Relaxed surfaces of ScMnReO7 (P-3)

Miller indices refer to the conventional cell with roughly a = 5.0 Å, c = 11.7 Å. A slab's termination, or an adsorbate's site, needn't be the most stable one. Unless it was free, the lattice is the bulk crystal's, which may come from another functional.

A (0001) slab (2 Mn, 14 O, 2 Re and 2 Sc atoms, net moment 6 μB), relaxed in r2SCAN+rVV10+U:
20
Lattice="4.9686 0 0 -2.4843 4.3029 0 0 0 26.6133" pbc="T T F"
O 2.484 1.434 7.473
Re 2.484 1.434 9.165
O 1.572 0.077 9.753
O 4.116 1.323 9.753
O 1.765 2.903 9.753
Sc 0 0 11.288
O 3.184 0.007 12.277
O 0.898 1.542 12.277
O 3.371 2.754 12.277
Mn 2.484 1.434 13.317
Mn 0 2.869 13.296
O -0.886 1.549 14.336
O 1.586 2.761 14.336
O -0.7 4.296 14.336
Sc 0 0 15.325
O 0.719 1.4 16.861
O -1.632 2.98 16.861
O 0.912 4.226 16.861
Re 0 2.869 17.449
O 0 2.869 19.14

A (0001) slab (4 Mn, 28 O, 4 Re and 4 Sc atoms, net moment 12 μB), relaxed in r2SCAN+rVV10+U with the first 22 atoms held:
40
Lattice="4.9686 0 0 -2.4843 4.3029 0 0 0 38.4676" pbc="T T F"
Mn 2.484 1.434 13.316
Mn 0 2.869 13.297
O -0.888 1.549 14.337
O 1.587 2.759 14.337
O -0.699 4.297 14.337
Sc 0 0 15.322
O 0.7 1.4 16.861
O -1.622 2.996 16.861
O 0.921 4.209 16.861
Re 0 2.869 17.463
O 0 2.869 19.163
O 2.484 1.434 19.304
Re 2.484 1.434 21.005
O 1.563 0.094 21.607
O 4.106 1.307 21.607
O 1.784 2.903 21.607
Sc 0 0 23.146
O 3.183 0.006 24.131
O 0.898 1.543 24.131
O 3.372 2.754 24.131
Mn 2.484 1.434 25.17
Mn 0 2.869 25.152
O 2.484 1.434 7.473
Re 2.484 1.434 9.165
O 1.572 0.077 9.753
O 4.116 1.323 9.753
O 1.765 2.903 9.753
Sc 0 0 11.288
O 3.184 0.007 12.277
O 0.898 1.542 12.277
O 3.371 2.754 12.277
O -0.886 1.549 26.191
O 1.586 2.761 26.191
O -0.7 4.296 26.191
Sc 0 0 27.179
O 0.719 1.4 28.715
O -1.632 2.98 28.715
O 0.912 4.226 28.715
Re 0 2.869 29.303
O 0 2.869 30.994
